Relaxed structures from a DFT study of an adlayer of atomic Si on Ni(111)

They can include metastable forms and reference structures, such as a clean host or a free molecule. Learned potentials proposed many of the starting structures, and made any amorphous part.

A slab (Ni64Si, net moment 38 μB), relaxed in rev-vdW-DF2 with the first 32 atoms held:
65
Lattice="9.8909 0 0 -4.9455 8.5658 0 0 0 22.5" pbc="T T F"
Ni 0 0 6
Ni 2.473 0 6
Ni 4.946 0 6
Ni 7.418 0 6
Ni -1.236 2.141 6
Ni 1.236 2.141 6
Ni 3.709 2.141 6
Ni 6.182 2.141 6
Ni -2.473 4.283 6
Ni 0 4.283 6
Ni 2.473 4.283 6
Ni 4.946 4.283 6
Ni -3.709 6.424 6
Ni -1.236 6.424 6
Ni 1.236 6.424 6
Ni 3.709 6.424 6
Ni 0 1.428 8.019
Ni 2.473 1.428 8.019
Ni 4.946 1.428 8.019
Ni 7.418 1.428 8.019
Ni -1.236 3.569 8.019
Ni 1.236 3.569 8.019
Ni 3.709 3.569 8.019
Ni 6.182 3.569 8.019
Ni -2.473 5.71 8.019
Ni 0 5.71 8.019
Ni 2.473 5.71 8.019
Ni 4.946 5.71 8.019
Ni -3.709 7.852 8.019
Ni -1.236 7.852 8.019
Ni 1.236 7.852 8.019
Ni 3.709 7.852 8.019
Ni 1.241 0.706 10.031
Ni 3.713 0.71 10.03
Ni 6.186 0.712 10.034
Ni 8.659 0.711 10.03
Ni 0.001 2.853 10.03
Ni 2.481 2.853 10.031
Ni 4.956 2.851 10.03
Ni 7.418 2.851 10.03
Ni -1.233 4.998 10.029
Ni 1.241 4.993 10.03
Ni 3.715 5 10.03
Ni 6.186 4.994 10.023
Ni -2.464 7.13 10.029
Ni 0.003 7.134 10.034
Ni 2.478 7.134 10.033
Ni 4.945 7.131 10.029
Ni 0.002 0.005 12.03
Ni 2.483 0.005 12.03
Ni -1.223 2.131 12.03
Ni 1.243 2.138 12.026
Ni 3.71 2.13 12.03
Ni 6.188 2.133 12.04
Ni 0.016 4.277 12.03
Ni 2.47 4.278 12.03
Ni -1.225 6.424 12.039
Ni 1.243 6.422 12.027
Ni 3.712 6.424 12.039
Ni 0.007 8.563 12.027
Ni 2.478 8.562 12.027
Ni -2.424 4.255 12.054
Ni 4.909 4.253 12.054
Ni -3.703 6.471 12.054
Si 6.186 4.995 13.702

A slab (Ni64Si, net moment 38.2 μB), relaxed in rev-vdW-DF2 with the first 32 atoms held:
65
Lattice="9.8909 0 0 -4.9455 8.5658 0 0 0 22.5" pbc="T T F"
Ni 0 0 6
Ni 2.473 0 6
Ni 4.946 0 6
Ni 7.418 0 6
Ni -1.236 2.141 6
Ni 1.236 2.141 6
Ni 3.709 2.141 6
Ni 6.182 2.141 6
Ni -2.473 4.283 6
Ni 0 4.283 6
Ni 2.473 4.283 6
Ni 4.946 4.283 6
Ni -3.709 6.424 6
Ni -1.236 6.424 6
Ni 1.236 6.424 6
Ni 3.709 6.424 6
Ni 0 1.428 8.019
Ni 2.473 1.428 8.019
Ni 4.946 1.428 8.019
Ni 7.418 1.428 8.019
Ni -1.236 3.569 8.019
Ni 1.236 3.569 8.019
Ni 3.709 3.569 8.019
Ni 6.182 3.569 8.019
Ni -2.473 5.71 8.019
Ni 0 5.71 8.019
Ni 2.473 5.71 8.019
Ni 4.946 5.71 8.019
Ni -3.709 7.852 8.019
Ni -1.236 7.852 8.019
Ni 1.236 7.852 8.019
Ni 3.709 7.852 8.019
Ni 1.24 0.714 10.037
Ni 3.715 0.71 10.032
Ni 6.191 0.715 10.037
Ni 8.661 0.704 10.019
Ni 0.004 2.853 10.035
Ni 2.474 2.852 10.037
Ni 4.956 2.853 10.037
Ni 7.427 2.854 10.037
Ni -1.231 4.99 10.036
Ni 1.249 4.997 10.019
Ni 3.715 4.993 10.03
Ni 6.182 4.997 10.021
Ni -2.465 7.131 10.037
Ni 0.004 7.131 10.037
Ni 2.478 7.136 10.031
Ni 4.952 7.136 10.03
Ni 1.254 2.131 12.05
Ni 3.716 2.136 12.03
Ni 6.178 2.132 12.049
Ni 2.483 4.281 12.027
Ni 4.95 4.282 12.027
Ni -3.706 6.421 12.028
Ni -1.23 6.432 12.048
Ni 1.247 6.421 12.027
Ni 3.716 6.42 12.029
Ni -4.939 8.558 12.027
Ni -2.465 8.562 12.03
Ni 0.007 8.562 12.03
Ni 2.481 8.558 12.027
Ni 8.661 2.108 12.064
Ni 0.033 4.294 12.062
Ni 7.402 4.292 12.067
Si -1.218 3.562 13.736

A slab (Ni64Si4, net moment 33.5 μB), relaxed in rev-vdW-DF2 with the first 32 atoms held:
68
Lattice="9.8909 0 0 -4.9455 8.5658 0 0 0 22.5" pbc="T T F"
Ni 0 0 6
Ni 2.473 0 6
Ni 4.946 0 6
Ni 7.418 0 6
Ni -1.236 2.141 6
Ni 1.236 2.141 6
Ni 3.709 2.141 6
Ni 6.182 2.141 6
Ni -2.473 4.283 6
Ni 0 4.283 6
Ni 2.473 4.283 6
Ni 4.946 4.283 6
Ni -3.709 6.424 6
Ni -1.236 6.424 6
Ni 1.236 6.424 6
Ni 3.709 6.424 6
Ni 0 1.428 8.019
Ni 2.473 1.428 8.019
Ni 4.946 1.428 8.019
Ni 7.418 1.428 8.019
Ni -1.236 3.569 8.019
Ni 1.236 3.569 8.019
Ni 3.709 3.569 8.019
Ni 6.182 3.569 8.019
Ni -2.473 5.71 8.019
Ni 0 5.71 8.019
Ni 2.473 5.71 8.019
Ni 4.946 5.71 8.019
Ni -3.709 7.852 8.019
Ni -1.236 7.852 8.019
Ni 1.236 7.852 8.019
Ni 3.709 7.852 8.019
Ni 1.24 0.711 10.038
Ni 3.716 0.71 10.028
Ni 6.186 0.713 10.038
Ni 8.676 0.701 10.028
Ni 4.967 2.843 10.028
Ni 0.007 2.851 10.028
Ni 2.477 2.854 10.038
Ni 7.421 2.852 10.038
Ni -1.232 4.995 10.038
Ni 1.258 4.984 10.028
Ni 3.712 4.994 10.038
Ni 6.189 4.993 10.028
Ni -2.451 7.126 10.028
Ni 0.003 7.135 10.038
Ni 2.48 7.134 10.028
Ni 4.95 7.137 10.038
Ni 7.44 0.031 12.058
Ni 1.288 2.111 12.089
Ni 6.192 2.135 12.064
Ni 8.638 2.107 12.058
Ni 3.731 2.173 12.058
Ni 4.929 4.248 12.058
Ni -2.421 4.253 12.089
Ni 0.022 4.314 12.058
Ni 2.483 4.277 12.064
Ni -1.226 6.418 12.064
Ni 1.22 6.39 12.058
Ni 3.761 6.394 12.089
Ni -3.688 6.456 12.058
Ni -2.489 8.531 12.058
Ni 0.052 8.536 12.089
Ni -4.935 8.56 12.064
Si 3.692 0.724 13.727
Si -0.018 2.865 13.727
Si 6.164 5.007 13.727
Si 2.455 7.148 13.727

A slab (Ni64Si4, net moment 36 μB), relaxed in rev-vdW-DF2 with the first 32 atoms held:
68
Lattice="9.8909 0 0 -4.9455 8.5658 0 0 0 22.5" pbc="T T F"
Ni 0 0 6
Ni 2.473 0 6
Ni 4.946 0 6
Ni 7.418 0 6
Ni -1.236 2.141 6
Ni 1.236 2.141 6
Ni 3.709 2.141 6
Ni 6.182 2.141 6
Ni -2.473 4.283 6
Ni 0 4.283 6
Ni 2.473 4.283 6
Ni 4.946 4.283 6
Ni -3.709 6.424 6
Ni -1.236 6.424 6
Ni 1.236 6.424 6
Ni 3.709 6.424 6
Ni 0 1.428 8.019
Ni 2.473 1.428 8.019
Ni 4.946 1.428 8.019
Ni 7.418 1.428 8.019
Ni -1.236 3.569 8.019
Ni 1.236 3.569 8.019
Ni 3.709 3.569 8.019
Ni 6.182 3.569 8.019
Ni -2.473 5.71 8.019
Ni 0 5.71 8.019
Ni 2.473 5.71 8.019
Ni 4.946 5.71 8.019
Ni -3.709 7.852 8.019
Ni -1.236 7.852 8.019
Ni 1.236 7.852 8.019
Ni 3.709 7.852 8.019
Ni 1.239 0.71 10.043
Ni 3.699 0.716 10.02
Ni 6.2 0.72 10.009
Ni 8.663 0.712 10.039
Ni 0.005 2.849 10.042
Ni 4.952 2.845 10.05
Ni 2.481 2.854 10.047
Ni 7.425 2.851 10.044
Ni -1.227 4.989 10.043
Ni 1.24 4.978 10.021
Ni 3.71 4.997 10.049
Ni 6.189 4.994 10.043
Ni -2.47 7.14 10.044
Ni -0.007 7.128 9.99
Ni 2.492 7.142 10.01
Ni 4.95 7.136 10.042
Ni 0.019 0 12.047
Ni -1.218 2.141 12.049
Ni 1.243 2.134 12.043
Ni 4.954 4.277 12.045
Ni 1.245 6.411 11.964
Ni 6.18 6.413 12.05
Ni 0.001 8.564 11.961
Ni 2.455 -0.001 12.113
Ni 7.452 0.008 12.086
Ni 3.709 2.147 12.06
Ni 6.199 2.16 12.109
Ni -0.001 4.253 12.11
Ni 2.488 4.265 12.061
Ni 7.416 4.272 12.052
Ni -1.251 6.404 12.088
Ni 3.746 6.41 12.106
Si 6.058 0.697 13.827
Si 0.147 5.709 13.834
Si 2.413 7.023 13.824
Si -1.143 7.947 13.83

A slab (Ni64Si4, net moment 33.3 μB), relaxed in rev-vdW-DF2 with the first 32 atoms held:
68
Lattice="9.8909 0 0 -4.9455 8.5658 0 0 0 22.5" pbc="T T F"
Ni 0 0 6
Ni 2.473 0 6
Ni 4.946 0 6
Ni 7.418 0 6
Ni -1.236 2.141 6
Ni 1.236 2.141 6
Ni 3.709 2.141 6
Ni 6.182 2.141 6
Ni -2.473 4.283 6
Ni 0 4.283 6
Ni 2.473 4.283 6
Ni 4.946 4.283 6
Ni -3.709 6.424 6
Ni -1.236 6.424 6
Ni 1.236 6.424 6
Ni 3.709 6.424 6
Ni 0 1.428 8.019
Ni 2.473 1.428 8.019
Ni 4.946 1.428 8.019
Ni 7.418 1.428 8.019
Ni -1.236 3.569 8.019
Ni 1.236 3.569 8.019
Ni 3.709 3.569 8.019
Ni 6.182 3.569 8.019
Ni -2.473 5.71 8.019
Ni 0 5.71 8.019
Ni 2.473 5.71 8.019
Ni 4.946 5.71 8.019
Ni -3.709 7.852 8.019
Ni -1.236 7.852 8.019
Ni 1.236 7.852 8.019
Ni 3.709 7.852 8.019
Ni 1.236 0.705 10.035
Ni 3.725 0.705 10.033
Ni 6.181 0.705 10.035
Ni 8.67 0.705 10.033
Ni 0.009 2.85 10.024
Ni 2.48 2.86 10.035
Ni 4.954 2.85 10.024
Ni 7.426 2.86 10.035
Ni -1.237 4.988 10.035
Ni 1.252 4.987 10.033
Ni 3.709 4.988 10.035
Ni 6.198 4.987 10.033
Ni -2.464 7.133 10.024
Ni 0.007 7.143 10.035
Ni 2.481 7.133 10.024
Ni 4.953 7.143 10.035
Ni 2.49 0.023 12.062
Ni 7.435 0.023 12.062
Ni 1.28 2.116 12.064
Ni 3.697 2.115 12.062
Ni 6.225 2.116 12.064
Ni 8.643 2.115 12.062
Ni -2.456 4.273 12.067
Ni 0.017 4.306 12.062
Ni 2.489 4.273 12.067
Ni 4.962 4.306 12.062
Ni -1.193 6.399 12.064
Ni 1.224 6.398 12.062
Ni 3.752 6.399 12.064
Ni 6.17 6.398 12.062
Ni -4.929 8.556 12.067
Ni 0.016 8.556 12.067
Si 0.013 2.848 13.729
Si 4.958 2.848 13.729
Si -2.46 7.13 13.729
Si 2.485 7.131 13.729

A slab (Ni64Si4, net moment 36.1 μB), relaxed in rev-vdW-DF2 with the first 32 atoms held:
68
Lattice="9.8909 0 0 -4.9455 8.5658 0 0 0 22.5" pbc="T T F"
Ni 0 0 6
Ni 2.473 0 6
Ni 4.946 0 6
Ni 7.418 0 6
Ni -1.236 2.141 6
Ni 1.236 2.141 6
Ni 3.709 2.141 6
Ni 6.182 2.141 6
Ni -2.473 4.283 6
Ni 0 4.283 6
Ni 2.473 4.283 6
Ni 4.946 4.283 6
Ni -3.709 6.424 6
Ni -1.236 6.424 6
Ni 1.236 6.424 6
Ni 3.709 6.424 6
Ni 0 1.428 8.019
Ni 2.473 1.428 8.019
Ni 4.946 1.428 8.019
Ni 7.418 1.428 8.019
Ni -1.236 3.569 8.019
Ni 1.236 3.569 8.019
Ni 3.709 3.569 8.019
Ni 6.182 3.569 8.019
Ni -2.473 5.71 8.019
Ni 0 5.71 8.019
Ni 2.473 5.71 8.019
Ni 4.946 5.71 8.019
Ni -3.709 7.852 8.019
Ni -1.236 7.852 8.019
Ni 1.236 7.852 8.019
Ni 3.709 7.852 8.019
Ni 1.245 0.711 10.039
Ni 3.725 0.701 10.005
Ni 6.189 0.714 10.042
Ni 8.658 0.717 10.036
Ni -0.003 2.85 10.036
Ni 2.476 2.862 10.004
Ni 4.967 2.861 10.014
Ni 7.421 2.855 10.036
Ni -1.233 4.99 10.043
Ni 1.243 4.989 10.04
Ni 3.72 4.99 10.043
Ni 6.19 4.988 10.038
Ni -2.47 7.125 10.036
Ni 0.005 7.136 10.04
Ni 2.488 7.138 10.041
Ni 4.958 7.127 10.034
Ni 3.713 2.131 11.968
Ni -2.458 4.277 12.04
Ni 0.006 4.295 12.048
Ni 2.482 4.292 12.048
Ni 1.25 6.418 12.034
Ni 3.708 6.409 12.05
Ni 0.025 8.548 12.049
Ni 6.216 2.124 12.095
Ni 8.64 2.15 12.097
Ni 1.247 2.18 12.062
Ni 4.96 4.296 12.101
Ni -1.212 6.406 12.05
Ni 6.193 6.387 12.101
Ni -2.424 8.539 12.063
Ni 4.925 8.54 12.065
Ni 2.471 8.551 12.05
Si -0.02 1.46 13.837
Si 2.596 1.484 13.833
Si 4.865 2.78 13.787
Si -3.671 7.793 13.842

A slab (Ni64Si6, net moment 32.6 μB), relaxed in rev-vdW-DF2 with the first 32 atoms held:
70
Lattice="9.8909 0 0 -4.9455 8.5658 0 0 0 22.5" pbc="T T F"
Ni 0 0 6
Ni 2.473 0 6
Ni 4.946 0 6
Ni 7.418 0 6
Ni -1.236 2.141 6
Ni 1.236 2.141 6
Ni 3.709 2.141 6
Ni 6.182 2.141 6
Ni -2.473 4.283 6
Ni 0 4.283 6
Ni 2.473 4.283 6
Ni 4.946 4.283 6
Ni -3.709 6.424 6
Ni -1.236 6.424 6
Ni 1.236 6.424 6
Ni 3.709 6.424 6
Ni 0 1.428 8.019
Ni 2.473 1.428 8.019
Ni 4.946 1.428 8.019
Ni 7.418 1.428 8.019
Ni -1.236 3.569 8.019
Ni 1.236 3.569 8.019
Ni 3.709 3.569 8.019
Ni 6.182 3.569 8.019
Ni -2.473 5.71 8.019
Ni 0 5.71 8.019
Ni 2.473 5.71 8.019
Ni 4.946 5.71 8.019
Ni -3.709 7.852 8.019
Ni -1.236 7.852 8.019
Ni 1.236 7.852 8.019
Ni 3.709 7.852 8.019
Ni 1.234 0.71 10.033
Ni 3.708 0.712 10.03
Ni 6.197 0.716 10.024
Ni 8.669 0.704 10.034
Ni 4.953 2.841 10.035
Ni 0.008 2.854 10.035
Ni 2.481 2.85 10.042
Ni 7.42 2.859 10.035
Ni -1.234 4.991 10.048
Ni 1.248 4.982 10.025
Ni 3.709 4.993 10.025
Ni 6.191 4.999 10.029
Ni -2.454 7.131 10.032
Ni -0.001 7.127 10.028
Ni 2.476 7.139 10.023
Ni 4.956 7.138 10.023
Ni 4.988 0.009 12.037
Ni 4.964 4.246 12.044
Ni 1.257 6.386 12.043
Ni 3.756 6.436 12.047
Ni 7.441 0.018 12.084
Ni 1.278 2.104 12.082
Ni 6.203 2.128 12.053
Ni 8.635 2.11 12.056
Ni 3.731 2.154 12.108
Ni -2.435 4.245 12.104
Ni 0.019 4.299 12.083
Ni 2.472 4.251 12.093
Ni -1.241 6.4 12.109
Ni -3.688 6.454 12.064
Ni -2.496 8.545 12.067
Ni -4.931 8.565 12.064
Si -0.017 2.821 13.745
Si 3.679 0.681 13.797
Si 6.234 5.035 13.797
Si 0.045 7.102 13.848
Si 3.711 4.948 13.851
Si 2.542 7.175 13.854

A slab (Ni64Si6, net moment 34.2 μB), relaxed in rev-vdW-DF2 with the first 32 atoms held:
70
Lattice="9.8909 0 0 -4.9455 8.5658 0 0 0 22.5" pbc="T T F"
Ni 0 0 6
Ni 2.473 0 6
Ni 4.946 0 6
Ni 7.418 0 6
Ni -1.236 2.141 6
Ni 1.236 2.141 6
Ni 3.709 2.141 6
Ni 6.182 2.141 6
Ni -2.473 4.283 6
Ni 0 4.283 6
Ni 2.473 4.283 6
Ni 4.946 4.283 6
Ni -3.709 6.424 6
Ni -1.236 6.424 6
Ni 1.236 6.424 6
Ni 3.709 6.424 6
Ni 0 1.428 8.019
Ni 2.473 1.428 8.019
Ni 4.946 1.428 8.019
Ni 7.418 1.428 8.019
Ni -1.236 3.569 8.019
Ni 1.236 3.569 8.019
Ni 3.709 3.569 8.019
Ni 6.182 3.569 8.019
Ni -2.473 5.71 8.019
Ni 0 5.71 8.019
Ni 2.473 5.71 8.019
Ni 4.946 5.71 8.019
Ni -3.709 7.852 8.019
Ni -1.236 7.852 8.019
Ni 1.236 7.852 8.019
Ni 3.709 7.852 8.019
Ni 1.257 0.715 10.033
Ni 6.183 0.696 10.022
Ni 8.645 0.715 10.027
Ni 0.008 2.846 10.045
Ni 4.94 2.843 9.997
Ni 2.477 2.855 10.048
Ni 7.438 2.857 10.024
Ni 1.238 4.993 10.043
Ni 3.702 4.999 10.029
Ni 6.206 4.985 9.999
Ni -2.458 7.144 10.039
Ni 0.006 7.133 10.046
Ni 2.483 7.133 10.048
Ni 4.944 7.123 10.022
Ni 3.72 0.707 10.055
Ni -1.232 4.991 10.054
Ni 6.186 2.131 11.97
Ni 4.957 4.284 11.97
Ni -3.674 6.407 12.023
Ni 1.243 6.409 12.048
Ni -4.914 8.556 12.001
Ni -1.195 2.14 12.119
Ni 1.249 2.147 12.063
Ni 3.698 2.132 12.097
Ni 0.025 4.282 12.053
Ni 2.457 4.287 12.116
Ni -1.198 6.414 12.059
Ni 3.707 6.424 12.093
Ni -0.006 8.536 12.121
Ni 2.448 8.531 12.101
Ni -2.436 4.282 12.154
Ni -2.456 8.557 12.153
Si 8.741 0.513 13.833
Si 5.08 1.436 13.842
Si 3.8 3.697 13.836
Si -3.804 7.755 13.85
Si 7.321 2.728 13.883
Si 6.014 5.064 13.868

A slab (Ni64Si6, net moment 32.6 μB), relaxed in rev-vdW-DF2 with the first 32 atoms held:
70
Lattice="9.8909 0 0 -4.9455 8.5658 0 0 0 22.5" pbc="T T F"
Ni 0 0 6
Ni 2.473 0 6
Ni 4.946 0 6
Ni 7.418 0 6
Ni -1.236 2.141 6
Ni 1.236 2.141 6
Ni 3.709 2.141 6
Ni 6.182 2.141 6
Ni -2.473 4.283 6
Ni 0 4.283 6
Ni 2.473 4.283 6
Ni 4.946 4.283 6
Ni -3.709 6.424 6
Ni -1.236 6.424 6
Ni 1.236 6.424 6
Ni 3.709 6.424 6
Ni 0 1.428 8.019
Ni 2.473 1.428 8.019
Ni 4.946 1.428 8.019
Ni 7.418 1.428 8.019
Ni -1.236 3.569 8.019
Ni 1.236 3.569 8.019
Ni 3.709 3.569 8.019
Ni 6.182 3.569 8.019
Ni -2.473 5.71 8.019
Ni 0 5.71 8.019
Ni 2.473 5.71 8.019
Ni 4.946 5.71 8.019
Ni -3.709 7.852 8.019
Ni -1.236 7.852 8.019
Ni 1.236 7.852 8.019
Ni 3.709 7.852 8.019
Ni 1.242 0.719 10.03
Ni 3.713 0.708 10.032
Ni 6.192 0.718 10.03
Ni 8.658 0.709 10.035
Ni 0.015 2.846 10.04
Ni 2.483 2.849 10.043
Ni 4.954 2.844 10.031
Ni 7.419 2.845 10.03
Ni -1.226 4.987 10.03
Ni 1.242 4.997 10.042
Ni 3.714 4.996 10.038
Ni 6.191 5.001 10.024
Ni -2.464 7.137 10.01
Ni 0.013 7.128 10.03
Ni 2.481 7.131 10.039
Ni 4.946 7.133 10.023
Ni 4.985 0.003 12.048
Ni -1.245 6.425 12.049
Ni -3.693 6.452 12.049
Ni 1.25 2.122 12.062
Ni 6.201 2.125 12.056
Ni -1.218 2.161 12.085
Ni 3.724 2.159 12.103
Ni 0.033 4.246 12.088
Ni 4.961 4.244 12.06
Ni 7.427 4.243 12.061
Ni 2.449 4.251 12.077
Ni 1.281 6.4 12.112
Ni 3.73 6.448 12.093
Ni -4.901 8.543 12.059
Ni 2.457 8.542 12.084
Ni -2.489 8.55 12.067
Si 8.694 0.683 13.748
Si 3.667 0.715 13.802
Si 3.633 4.98 13.811
Si 6.18 5.071 13.82
Si -1.188 4.94 13.863
Si 0.038 7.134 13.857

A slab (Ni64Si6, net moment 34.2 μB), relaxed in rev-vdW-DF2 with the first 32 atoms held:
70
Lattice="9.8909 0 0 -4.9455 8.5658 0 0 0 22.5" pbc="T T F"
Ni 0 0 6
Ni 2.473 0 6
Ni 4.946 0 6
Ni 7.418 0 6
Ni -1.236 2.141 6
Ni 1.236 2.141 6
Ni 3.709 2.141 6
Ni 6.182 2.141 6
Ni -2.473 4.283 6
Ni 0 4.283 6
Ni 2.473 4.283 6
Ni 4.946 4.283 6
Ni -3.709 6.424 6
Ni -1.236 6.424 6
Ni 1.236 6.424 6
Ni 3.709 6.424 6
Ni 0 1.428 8.019
Ni 2.473 1.428 8.019
Ni 4.946 1.428 8.019
Ni 7.418 1.428 8.019
Ni -1.236 3.569 8.019
Ni 1.236 3.569 8.019
Ni 3.709 3.569 8.019
Ni 6.182 3.569 8.019
Ni -2.473 5.71 8.019
Ni 0 5.71 8.019
Ni 2.473 5.71 8.019
Ni 4.946 5.71 8.019
Ni -3.709 7.852 8.019
Ni -1.236 7.852 8.019
Ni 1.236 7.852 8.019
Ni 3.709 7.852 8.019
Ni 1.242 0.71 10.036
Ni 3.718 0.707 10.038
Ni 6.178 0.713 10.035
Ni 8.658 0.713 10.021
Ni 7.417 2.847 10.028
Ni 0.009 2.855 10.026
Ni 2.476 2.853 10.037
Ni 4.951 2.856 10.038
Ni -1.229 4.989 10.02
Ni 1.242 4.997 10.038
Ni 3.716 4.997 10.042
Ni 6.178 4.995 10.017
Ni -2.473 7.141 10.025
Ni 0.011 7.14 10.039
Ni 2.472 7.131 10.039
Ni 4.942 7.141 10.033
Ni 3.716 2.141 12.038
Ni 1.265 2.15 12.042
Ni 2.487 4.256 12.042
Ni 7.4 4.293 12.046
Ni -1.208 6.43 12.041
Ni 0.038 0.027 12.077
Ni 2.501 0.036 12.097
Ni 4.944 0.006 12.065
Ni 7.389 0.008 12.051
Ni 6.155 2.135 12.096
Ni -1.198 2.168 12.052
Ni 0.046 4.265 12.091
Ni 4.944 4.261 12.057
Ni 1.22 6.389 12.111
Ni 3.715 6.375 12.107
Ni 6.194 6.393 12.052
Si 8.635 0.771 13.856
Si 7.345 2.896 13.872
Si -1.17 4.997 13.856
Si 2.388 7.139 13.858
Si 5.005 7.113 13.876
Si -2.39 7.192 13.864

A slab (Ni64Si8, net moment 32.9 μB), relaxed in rev-vdW-DF2 with the first 32 atoms held:
72
Lattice="9.8909 0 0 -4.9455 8.5658 0 0 0 22.5" pbc="T T F"
Ni 0 0 6
Ni 2.473 0 6
Ni 4.946 0 6
Ni 7.418 0 6
Ni -1.236 2.141 6
Ni 1.236 2.141 6
Ni 3.709 2.141 6
Ni 6.182 2.141 6
Ni -2.473 4.283 6
Ni 0 4.283 6
Ni 2.473 4.283 6
Ni 4.946 4.283 6
Ni -3.709 6.424 6
Ni -1.236 6.424 6
Ni 1.236 6.424 6
Ni 3.709 6.424 6
Ni 0 1.428 8.019
Ni 2.473 1.428 8.019
Ni 4.946 1.428 8.019
Ni 7.418 1.428 8.019
Ni -1.236 3.569 8.019
Ni 1.236 3.569 8.019
Ni 3.709 3.569 8.019
Ni 6.182 3.569 8.019
Ni -2.473 5.71 8.019
Ni 0 5.71 8.019
Ni 2.473 5.71 8.019
Ni 4.946 5.71 8.019
Ni -3.709 7.852 8.019
Ni -1.236 7.852 8.019
Ni 1.236 7.852 8.019
Ni 3.709 7.852 8.019
Ni 1.235 0.71 10.028
Ni 3.715 0.707 10.033
Ni 6.196 0.71 10.039
Ni 8.664 0.708 10.037
Ni 4.962 2.846 10.029
Ni 7.428 2.845 10.039
Ni 0.005 2.85 10.034
Ni 2.484 2.851 10.034
Ni -1.232 4.996 10.033
Ni 1.251 4.989 10.018
Ni 3.718 4.99 10.034
Ni 6.191 4.995 10.033
Ni -2.463 7.132 10.017
Ni 0.003 7.135 10.033
Ni 2.479 7.137 10.034
Ni 4.948 7.141 10.028
Ni 6.21 2.125 12.048
Ni 4.993 0.001 12.079
Ni 7.452 0.017 12.107
Ni 1.26 2.106 12.072
Ni 3.755 2.138 12.084
Ni 8.657 2.104 12.107
Ni 4.971 4.245 12.084
Ni 7.441 4.241 12.079
Ni 0.026 4.289 12.056
Ni 2.479 4.279 12.086
Ni -1.246 6.43 12.084
Ni 1.244 6.399 12.056
Ni 3.752 6.422 12.072
Ni -3.697 6.459 12.056
Ni -2.497 8.538 12.056
Ni -4.935 8.56 12.058
Si 3.644 0.635 13.832
Si 6.217 5.093 13.832
Si 0.001 2.814 13.872
Si 2.509 7.157 13.872
Si 2.498 2.834 13.967
Si -1.2 4.978 13.964
Si 3.74 4.985 13.967
Si 0.035 7.116 13.964

A slab (Ni64Si8, net moment 32.8 μB), relaxed in rev-vdW-DF2 with the first 32 atoms held:
72
Lattice="9.8909 0 0 -4.9455 8.5658 0 0 0 22.5" pbc="T T F"
Ni 0 0 6
Ni 2.473 0 6
Ni 4.946 0 6
Ni 7.418 0 6
Ni -1.236 2.141 6
Ni 1.236 2.141 6
Ni 3.709 2.141 6
Ni 6.182 2.141 6
Ni -2.473 4.283 6
Ni 0 4.283 6
Ni 2.473 4.283 6
Ni 4.946 4.283 6
Ni -3.709 6.424 6
Ni -1.236 6.424 6
Ni 1.236 6.424 6
Ni 3.709 6.424 6
Ni 0 1.428 8.019
Ni 2.473 1.428 8.019
Ni 4.946 1.428 8.019
Ni 7.418 1.428 8.019
Ni -1.236 3.569 8.019
Ni 1.236 3.569 8.019
Ni 3.709 3.569 8.019
Ni 6.182 3.569 8.019
Ni -2.473 5.71 8.019
Ni 0 5.71 8.019
Ni 2.473 5.71 8.019
Ni 4.946 5.71 8.019
Ni -3.709 7.852 8.019
Ni -1.236 7.852 8.019
Ni 1.236 7.852 8.019
Ni 3.709 7.852 8.019
Ni 1.246 0.708 10.042
Ni 3.715 0.704 10.025
Ni 6.188 0.715 10.042
Ni 8.664 0.711 10.039
Ni 0.007 2.849 10.039
Ni 2.479 2.845 10.013
Ni 7.428 2.85 10.05
Ni -1.235 4.99 10.042
Ni 1.235 5.001 10.017
Ni 3.729 4.986 10.024
Ni -2.461 7.138 10.025
Ni 0.008 7.133 10.027
Ni 2.469 7.137 10.017
Ni 4.958 7.137 10.013
Ni 4.964 2.853 10.052
Ni 6.193 4.982 10.052
Ni 3.718 2.136 12.046
Ni 2.48 4.261 12.013
Ni -3.7 6.419 12.046
Ni 3.732 6.429 12.013
Ni 0.02 0.009 12.056
Ni 2.467 0.003 12.105
Ni 7.468 0 12.073
Ni -1.212 2.127 12.061
Ni 1.239 2.12 12.056
Ni 6.219 2.147 12.132
Ni 0.025 4.24 12.073
Ni 7.432 4.248 12.132
Ni -1.212 6.43 12.071
Ni 1.238 6.423 12.086
Ni 0.007 8.542 12.071
Ni 4.97 4.269 12.162
Si 6.234 0.67 13.877
Si 3.703 0.799 13.918
Si 3.583 3.498 13.894
Si 1.353 4.906 13.905
Si -1.172 4.973 13.877
Si 4.944 5.855 13.894
Si -2.55 7.101 13.918
Si 2.609 7.082 13.905
